Relaxed structures: amorphous Hf58Zr36Ta6 oxide

A learned potential made each cell by melting and quenching, and DFT then relaxed it at 0 K.

A cell of the glass, with its volume free (Hf19O67Ta2Zr12), relaxed in r2SCAN+rVV10:
100
Lattice="10.9196 0 0 0 10.9196 0 0 0 10.9196" pbc="T T T"
O 2.752 3.516 0.118
O 10.122 4.279 0.333
O 8.473 6.534 0.321
O 6.588 10.043 0.399
Hf 1.203 4.715 0.481
O 9.45 9.095 0.495
O 1.365 8.748 0.592
O 6.14 1.984 0.813
O 3.844 9.855 0.923
O 3.576 1.342 1.192
Hf 4.442 6.252 1.231
Zr 7.521 8.229 1.231
O 0.096 0.282 1.336
O 0.022 6.496 1.375
Hf 2.091 0.006 1.52
O 7.567 4.176 1.516
O 2.442 5.864 1.52
Zr 5.411 0.265 1.56
O 4.928 4.215 1.609
Hf 9.142 5.337 1.898
O 5.796 7.498 2.05
Hf 9.155 0.283 2.234
Hf 3.276 3.087 2.248
O 1.246 3.626 2.25
Hf 1.512 7.625 2.42
O 8.033 9.551 2.734
O 7.324 1.077 2.795
Zr 6.638 2.959 2.791
O 8.462 7.008 2.757
O 9.78 2.087 3.031
O 3.454 7.35 2.993
O 1.895 9.6 3.096
O 1.766 1.439 3.178
O 4.848 1.986 3.226
O 10.312 4.812 3.465
O 5.111 10.26 3.471
Ta 0.246 3.017 3.817
O 10.194 10.297 3.784
O 3.51 4.127 3.938
O 0.136 7.402 3.966
Zr 4.894 8.317 3.979
Zr 9.062 8.446 4.131
O 7.204 3.672 4.534
Hf 1.138 10.856 4.565
O 6.803 8.004 4.72
Hf 4.83 0.836 4.903
O 3.052 0.304 5.33
O 1.316 4.221 5.279
O 0.458 1.703 5.381
Hf 10.643 5.792 5.363
O 9.889 3.674 5.511
O 8.714 6.326 5.454
O 5.266 5.809 5.586
O 3.994 8.611 5.701
Zr 3.552 4.33 5.855
O 8.955 9.104 5.967
O 4.819 2.603 6.068
Ta 6.827 6.668 6.09
Hf 8.045 3.549 6.282
O 1.147 9.988 6.375
O 5.357 10.851 6.62
O 0.176 7.431 6.651
Hf 0.545 3.057 6.963
O 2.852 5.867 6.973
O 7.278 1.922 7.079
Zr 3.322 9.883 7.061
O 7.307 5.103 7.311
Zr 10.323 9.384 7.304
O 2.498 3.105 7.437
O 0.085 5.02 7.418
O 6.636 7.611 7.712
Hf 5.309 1.619 7.837
O 9.489 2.878 7.877
Hf 1.461 6.699 7.964
O 3.452 0.814 8.216
O 10.508 0.375 8.325
O 2.308 8.515 8.321
O 8.357 9.998 8.378
Zr 8.534 1.104 8.686
O 4.566 9.486 8.863
O 9.297 6.357 8.985
O 6.53 0.753 9.215
Zr 9.885 4.383 9.234
O 10.795 8.733 9.179
Hf 6.525 9.601 9.181
O 4.714 2.949 9.293
O 0.737 3.118 9.275
Zr 7.255 6.206 9.263
Hf 2.607 2.257 9.4
O 7.785 4.058 9.647
O 0.85 6.008 9.811
O 6.875 7.951 10.183
Hf 3.103 8.943 10.203
O 1.811 0.315 10.292
Zr 10.711 10.559 10.319
O 5.731 5.603 10.52
O 9.097 0.889 10.622
O 3.715 7.197 10.583
Hf 10.256 7.403 10.595
Hf 6.086 3.634 10.691

A cell of the glass, with its volume free (Hf19O67Ta2Zr12), relaxed in r2SCAN+rVV10:
100
Lattice="10.6954 0 0 0 10.6954 0 0 0 10.6954" pbc="T T T"
O 1.228 5.771 0.015
O 9.662 0.783 0.067
O 0.782 2.782 0.365
Hf 3.018 5.361 0.632
O 7.496 1.961 0.7
O 5.898 10.379 0.781
O 4.664 1.913 0.852
Hf 4.851 8.025 0.912
O 7.362 5.209 1.038
Hf 2.502 1.938 1.149
Hf 9.587 2.541 1.225
Hf 8.285 7.387 1.182
O 10.472 7.917 1.221
O 8.398 9.481 1.316
Hf 10.377 10.029 1.262
Zr 6.161 3.284 1.446
O 1.036 0.683 1.925
O 2.897 3.806 1.992
O 3.783 6.656 2.022
Zr 5.286 0.253 2.61
O 3.304 0.508 2.627
O 6.742 7.198 2.579
O 8.248 3.486 2.656
O 9.205 6.317 2.747
O 0.117 3.333 2.803
O 4.858 8.885 2.815
O 9.229 1.182 2.898
O 5.66 4.461 3.078
O 1.479 6.104 3.247
O 5.547 2.068 3.388
Zr 7.494 5.286 3.374
Hf 0.04 7.521 3.358
O 10.523 9.647 3.367
Hf 1.746 4.132 3.675
O 1.997 8.598 3.652
Hf 1.713 10.65 3.796
O 6.858 10.252 3.876
Zr 3.288 7.108 4.065
Zr 6.45 8.269 4.273
O 8.6 8.394 4.315
O 2.708 2.462 4.415
Zr 9.497 2.876 4.375
Hf 8.831 10.554 4.366
O 3.506 5.012 4.509
Hf 4.6 3.312 4.697
O 0.441 1.202 4.944
O 8.27 4.321 5.075
O 6.571 6.23 5.088
O 4.604 8.263 5.227
O 0.04 7.061 5.308
O 0.52 4.102 5.381
O 8.36 1.582 5.507
O 2.87 10.647 5.521
O 6.121 3.427 6.069
O 5.843 0.528 6.239
O 2.483 6.833 6.16
Zr 9.121 7.902 6.289
O 9.453 9.999 6.269
Zr 1.844 1.691 6.445
Hf 4.482 9.904 6.502
Hf 0.821 5.67 6.609
O 7.138 8.418 6.612
O 3.591 2.764 6.75
Ta 7.116 5.149 6.663
O 8.847 5.968 6.737
Hf 7.04 1.826 7.152
O 5.068 5.298 7.452
O 1.12 0.072 7.751
O 0.79 2.71 7.841
Zr 3.559 6.706 7.936
O 10.295 8.173 7.915
O 4.781 8.307 7.892
O 7.638 3.776 8.046
O 2.408 4.94 7.985
O 3.677 0.003 8.121
Zr 9.892 10.315 8.203
O 8.361 0.971 8.433
Hf 4.32 3.682 8.409
O 0.017 5.596 8.445
O 7.101 6.216 8.475
Hf 6.719 8.291 8.608
O 5.453 2.009 8.651
O 2.019 7.758 8.85
O 6.209 10.224 9.033
Hf 2.218 9.755 9.19
O 8.485 9.171 9.308
Zr 0.868 3.928 9.372
Hf 0.127 7.267 9.732
Ta 7.726 4.874 9.807
Hf 4.687 0.561 9.908
O 3.035 3.654 10.045
O 5.917 4.105 10.132
O 4.121 6.48 10.101
O 0.415 9.46 10.069
O 2.637 0.828 10.22
O 9.298 3.818 10.241
O 8.967 6.482 10.216
Zr 7.696 0.083 10.459
O 3.764 9.277 10.521
O 6.583 7.787 10.653

A cell of the glass, with its volume free (Hf19O67Ta2Zr12), relaxed in r2SCAN+rVV10:
100
Lattice="10.765 0 0 0 10.765 0 0 0 10.765" pbc="T T T"
O 2.83 1.159 0.053
O 1.975 5.318 0.115
Hf 4.031 4.844 0.164
O 7.996 4.807 0.182
O 5.242 3.014 0.396
Hf 1.503 7.261 0.555
Hf 0.919 1.292 0.681
Hf 9.864 4.586 0.712
Hf 9.04 8.267 0.689
O 7.847 9.946 0.894
O 10.252 6.523 1.173
O 2.908 8.642 1.257
Ta 3.709 10.543 1.299
O 5.519 5.746 1.398
O 7.315 7.438 1.544
Hf 8.241 1.06 1.65
O 8.996 2.982 1.813
O 3.656 4.229 2.032
O 10.225 0.739 2.059
O 1.915 10.701 2.205
O 3.939 1.315 2.425
O 6.526 1.468 2.531
O 1.483 2.552 2.46
O 1.797 6.616 2.56
O 9.739 8.44 2.629
O 4.791 9.679 2.619
O 0.012 4.649 2.734
Zr 5.139 2.972 3.034
Hf 2.087 4.535 3.212
Hf 6.365 6.456 3.167
Zr 10.344 2.634 3.398
Zr 2.981 8.301 3.395
O 6.435 4.371 3.533
Zr 10.353 6.649 3.467
O 8.338 10.754 3.478
O 8.416 6.024 3.583
O 4.421 7.115 3.79
Hf 2.49 1.281 3.916
Hf 10.182 9.954 3.862
Zr 6.334 10.526 3.878
O 3.431 3.241 4.248
O 6.598 8.447 4.218
O 0.404 0.886 4.436
O 0.895 8.125 4.44
O 2.974 10.062 4.649
O 5.198 1.339 4.739
O 0.991 3.311 4.818
O 9.225 3.021 4.968
O 2.171 5.591 4.995
Zr 8.192 4.734 5.264
O 6.455 6.004 5.484
O 10.093 6.063 5.548
O 9.585 9.617 5.631
O 6.947 10.606 5.844
O 2.428 1.527 5.957
O 6.832 3.341 6.103
Zr 6.106 7.954 6.126
Zr 2.45 3.822 6.197
Hf 1.143 6.952 6.27
Zr 0.194 1.559 6.47
Zr 5.979 1.612 6.638
Hf 3.022 10.402 6.719
O 4.324 3.786 6.764
O 2.456 8.294 6.908
O 4.777 9.253 6.944
O 7.797 8.037 7.193
Hf 8.451 10.124 7.17
O 0.969 10.573 7.196
O 9.237 1.175 7.291
Zr 5.868 4.829 7.341
O 8.073 5.159 7.375
O 1.786 5.424 7.531
O 5 6.704 7.486
O 4.223 1.104 7.646
O 1.039 2.963 7.651
O 10.647 7.855 7.733
O 6.725 0.271 8.204
Hf 9.104 6.655 8.183
O 5.996 2.738 8.531
Zr 3.898 8.047 8.626
Hf 0.944 9.375 8.898
O 2.945 9.931 8.866
Hf 1.246 4.31 9.159
O 8.643 9.664 9.216
O 10.283 5.343 9.421
O 2.026 7.647 9.421
Hf 4.241 1.792 9.511
O 3.218 3.548 9.468
O 5.91 5.056 9.477
O 5.913 8.636 9.727
O 0.408 0.256 9.917
O 8.257 7.177 9.878
Ta 6.946 10.278 9.887
Hf 6.917 3.329 10.203
O 4.25 6.763 10.248
O 7.627 1.45 10.491
Hf 6.354 6.763 10.632
O 5.131 0.214 10.68
O 0.307 3.11 10.662
O 0.121 8.629 10.72

A cell of the glass, with its volume free (Hf20O69Ta2Zr12), relaxed in r2SCAN+rVV10:
103
Lattice="10.8362 0 0 0 10.8362 0 0 0 10.8362" pbc="T T T"
O 10.112 3.014 0.004
Ta 1.237 3.359 0.012
O 4.206 6.803 0.215
Hf 2.098 6.55 0.268
O 6.777 2.427 0.487
Hf 4.151 10.607 0.461
O 1.617 1.747 0.795
O 0.989 8.115 0.846
Hf 4.835 3.139 0.861
O 9.504 6.39 1.007
O 9.175 9.2 1.02
Zr 8.638 1.9 1.089
Zr 0.921 10.649 1.055
O 1.268 4.81 1.238
O 5.075 8.965 1.2
O 5.821 4.771 1.504
O 6.827 7.261 1.569
Hf 7.764 5.376 1.689
O 10.241 0.96 1.899
O 5.006 1.121 1.87
Hf 7.259 9.279 1.877
O 2.789 10.397 2.009
Zr 4.727 7.049 2.229
Hf 10.246 7.873 2.182
O 3.545 3.371 2.304
O 8.633 3.524 2.26
O 2.849 6.362 2.273
O 7.74 0.496 2.43
O 0.452 9.708 2.932
Hf 2.257 4.585 3.066
O 8.736 8.863 3.427
O 0.698 3.537 3.501
Hf 9.505 0.007 3.559
O 0.433 6.712 3.564
O 6.126 9.508 3.56
Zr 5.865 0.676 3.703
O 8.516 5.589 3.693
O 3.844 8.345 3.76
O 5.409 6.059 3.887
Hf 2.467 9.885 3.917
Hf 9.705 3.788 4.026
O 9.668 1.796 4.562
O 4.077 0.366 4.739
O 6.097 2.55 4.722
O 1.616 0.724 4.755
O 3.188 3.957 4.779
O 7.604 0.314 5.061
Hf 5.129 4.483 5.224
O 1.501 8.661 5.2
Zr 5.113 7.896 5.29
Ta 0.46 7.151 5.409
O 9.946 10.158 5.421
O 7.112 7.432 5.53
Hf 3.04 2.055 5.574
O 8.495 3.752 5.684
O 10.567 5.182 5.652
Zr 8.343 5.852 5.895
Hf 8.078 9.244 5.916
O 9.594 7.653 5.972
O 4.283 6.168 6.082
Hf 0.224 0.733 6.231
Zr 7.641 2.026 6.202
O 5.996 9.504 6.275
O 1.279 2.715 6.409
O 6.529 4.896 6.593
O 4.404 3.187 6.745
O 1.526 6.494 6.888
O 3.761 8.553 6.879
O 9.484 1.482 7.229
O 3.307 1.082 7.421
Zr 0.927 4.515 7.412
O 1.022 10.315 7.499
Zr 4.648 10.335 7.487
O 6.189 1.005 7.558
Hf 3.458 6.694 7.825
O 8.322 9.696 7.793
O 8.341 6.119 7.941
O 2.88 4.74 8.125
O 7.722 3.033 8.329
O 9.986 4.415 8.319
Hf 3.62 2.86 8.584
Hf 6.754 5.022 8.629
O 5.369 6.557 8.701
Hf 9.681 2.543 8.888
O 1.138 2.814 8.94
Zr 1.129 9.221 9.093
O 10.268 8.042 9.198
O 5.441 3.544 9.318
O 2.4 7.598 9.308
O 4.817 9.546 9.328
Hf 6.575 1.683 9.432
Hf 9.539 6.201 9.682
Zr 8.767 9.568 9.736
O 0.735 5.527 9.82
O 8.518 1.097 9.909
O 7.771 7.719 9.879
O 4.555 1.391 10.035
O 10.684 10.473 10.113
Zr 5.818 7.989 10.214
O 2.4 10.256 10.35
O 7.867 5.057 10.379
O 3.167 3.685 10.5
O 6.912 10.045 10.739

A cell of the glass, with its volume free (Hf19O67Ta2Zr12), relaxed in r2SCAN+rVV10:
100
Lattice="10.6408 0 0 0 10.6408 0 0 0 10.6408" pbc="T T T"
O 9.196 3.578 0.167
O 0.465 5.295 0.207
Zr 9.235 7.847 0.153
O 7.363 8.679 0.213
Hf 6.244 6.605 0.529
O 4.39 2.52 0.58
O 1.172 2.254 0.785
O 5.614 4.75 0.906
O 8.139 6.195 0.911
O 9.665 9.676 1.007
Zr 2.072 6.097 1.204
Zr 4.041 9.156 1.407
Hf 7.895 10.398 1.596
O 2.689 0.038 1.706
Zr 0.506 0.465 1.717
O 9.209 1.393 1.772
O 10.311 7.302 1.765
Hf 9.594 5.139 1.885
O 5.91 10.052 2.08
O 5.32 7.304 2.185
O 3.013 4.429 2.301
O 2.616 7.746 2.301
Hf 4.9 3.58 2.379
O 6.543 2.184 2.493
O 7.773 4.245 2.797
O 0.828 5.518 2.758
O 10.108 3.44 2.922
O 7.867 8.618 2.974
Ta 8.418 2.452 3.25
O 1.27 1.79 3.41
O 4.156 1.876 3.383
O 0.047 9.967 3.424
O 4.189 9.407 3.539
O 7.865 0.514 3.628
Hf 9.726 8.049 3.578
Zr 5.74 0.689 3.746
Hf 1.371 3.87 3.699
O 9.048 6.155 3.811
Hf 6.021 8.287 3.78
O 5.389 4.488 4.138
Hf 2.6 8.059 4.286
Hf 2.719 1.316 4.647
Zr 7.594 5.092 4.727
O 2.609 5.928 4.825
O 6.33 6.693 4.885
O 0.699 7.992 4.858
O 8.525 3.221 5.091
O 6.066 9.763 5.295
O 2.397 9.957 5.267
O 6.487 1.667 5.37
O 2.709 3.26 5.362
O 0.251 4.173 5.415
O 4.241 7.805 5.469
Hf 0.283 10.155 5.516
Zr 4.576 5.708 5.589
O 9.022 8.939 5.575
O 9.456 0.903 5.744
O 4.038 1.135 6.249
O 1.128 1.398 6.249
Zr 7.744 10.556 6.339
Hf 1.486 5.339 6.55
O 6.299 4.586 6.588
O 8.234 6.235 6.563
Hf 9.93 2.678 6.706
Zr 4.272 9.676 6.744
Zr 5.941 2.325 7.117
O 0.294 6.594 7.275
O 0.198 9.463 7.346
O 3.428 5.769 7.366
O 7.942 1.726 7.54
Hf 2.575 2.243 7.508
Hf 9.383 7.866 7.455
O 2.841 8.52 7.703
O 5.804 0.302 7.778
O 4.314 3.254 7.825
O 1.062 3.723 7.769
O 8.898 4.064 8.022
O 5.318 8.436 7.984
O 7.946 9.393 8.007
Ta 7.481 5.303 8.075
O 2.71 0.464 8.493
O 10.154 1.98 8.815
Hf 3.851 7.171 8.908
O 6.593 3.413 9.046
O 8.289 6.783 9.001
Hf 1.424 9.303 8.973
O 5.759 5.853 9.149
O 10.427 8.155 9.3
Hf 6.228 9.672 9.406
O 2.592 2.903 9.496
Hf 8.264 2.29 9.562
Zr 4.566 3.967 9.803
Zr 0.511 3.428 9.951
O 2.423 7.951 10.237
O 3.352 5.554 10.251
O 7.387 0.64 10.36
O 5.013 8.056 10.414
O 4.512 10.455 10.387
O 1.144 10.587 10.44
Hf 2.944 1.133 10.562

A cell of the glass, with its volume free (Hf19O67Ta2Zr12), relaxed in r2SCAN+rVV10:
100
Lattice="10.7201 0 0 0 10.7201 0 0 0 10.7201" pbc="T T T"
O 5.699 0.772 0.028
Zr 7.603 7.967 0.164
Zr 7.649 1.199 0.284
O 3.828 8.051 0.402
O 8.843 2.934 0.62
O 10.512 4.679 0.616
O 1.385 9.524 0.653
O 6.542 3.271 1.032
O 2.074 3.405 0.956
O 9.518 7.623 0.952
O 9.746 0.57 1.132
Hf 0.075 2.544 1.13
Hf 5.771 5.097 1.08
O 1.584 6.429 1.103
O 7.615 9.682 1.315
O 6.279 7.135 1.46
O 4.323 10.019 1.731
Ta 10.258 6.183 1.815
O 4.335 2.09 1.869
O 1.387 1.23 2.101
O 4.092 5.875 2.27
O 8.806 5.304 2.531
Zr 4.745 8.054 2.461
O 7.338 1.276 2.568
Hf 2.025 10.105 2.574
Hf 7.909 3.4 2.699
Hf 2.639 2.699 2.806
Hf 8.975 10.353 2.782
O 9.894 2.745 2.914
Hf 5.335 0.622 2.985
Hf 2.336 6.167 3.146
O 0.172 9.553 3.136
O 1.324 4.391 3.221
O 6.29 4.542 3.197
O 2.774 8.218 3.158
O 0.326 6.882 3.49
O 3.368 0.618 3.769
O 8.638 8.617 3.883
O 5.745 9.491 3.933
O 3.977 3.521 4.106
O 5.423 7.036 4.184
O 9.247 0.616 4.466
Zr 0.033 3.382 4.648
O 1.728 2.258 4.663
O 8.527 3.644 4.819
Hf 5.127 5.068 4.829
Hf 7.176 7.69 4.92
Hf 10.491 8.332 4.866
O 3.083 5.924 5.009
O 5.472 1.128 5.088
O 7.014 5.738 5.539
Hf 3.584 2.141 5.571
O 0.807 9.991 5.564
O 10.563 5.003 5.765
O 9.071 7.039 5.845
Hf 5.048 10.058 5.999
O 3.57 8.69 6.144
Ta 8.685 5.027 6.199
Hf 9.903 0.489 6.275
O 5.215 3.394 6.376
O 10.527 2.412 6.506
O 6.596 8.733 6.468
O 1.06 7.654 6.58
O 3.313 0.463 6.722
Zr 3.066 6.857 6.8
O 2.667 3.365 6.919
O 4.761 5.816 6.931
O 9.406 9.259 6.888
O 8.083 0.752 7.068
Zr 1.959 9.732 7.259
Zr 6.594 2.126 7.455
O 7.802 3.808 7.452
O 5.783 0.066 7.759
O 0.634 0.476 7.944
Zr 10.115 7.407 7.983
Zr 1.119 2.488 8.125
Hf 4.134 4.25 8.144
O 9.114 5.658 8.069
Hf 7.597 9.682 8.069
O 2.765 5.837 8.625
O 3.178 8.762 8.749
O 5.122 2.591 8.773
O 0.641 8.967 8.923
O 0.069 3.94 8.974
O 8.534 8.06 9.033
O 7.629 2.327 9.284
O 2.643 3.255 9.31
Zr 8.572 4.175 9.508
O 0.553 6.596 9.497
O 6.282 8.978 9.636
O 8.696 10.631 9.596
O 3.237 0.629 9.967
O 0.518 1.7 10.05
Zr 10.677 10.549 10.058
Zr 1.576 4.864 10.16
Hf 4.504 9.813 10.224
Hf 1.966 7.936 10.262
O 4.486 4.539 10.367
O 7.427 5.577 10.446
Hf 4.162 2.289 10.562
